Relaxed structures: LiAgCuSe2

In LiAgCuSe2, every Se atom was replaced by S or Te. Each began in the structure of LiAgCuSe2, and the atoms and the lattice relaxed within its symmetry.

LiAgCuS2 (C2/m), held on the lattice of LiAgCuSe2, relaxed in PBEsol (Quantum ESPRESSO):
{"group": "C2/m", "cell": {"a": 7.443, "b": 6.698, "c": 5.341, "beta": 128.28}, "sites": [["Ag", "2b", 0, 0.5, 0], ["Cu", "2d", 0, 0.5, 0.5], ["Li", "2c", 0, 0, 0.5], ["S", "4f", 0.25, 0.25, 0.5]]}
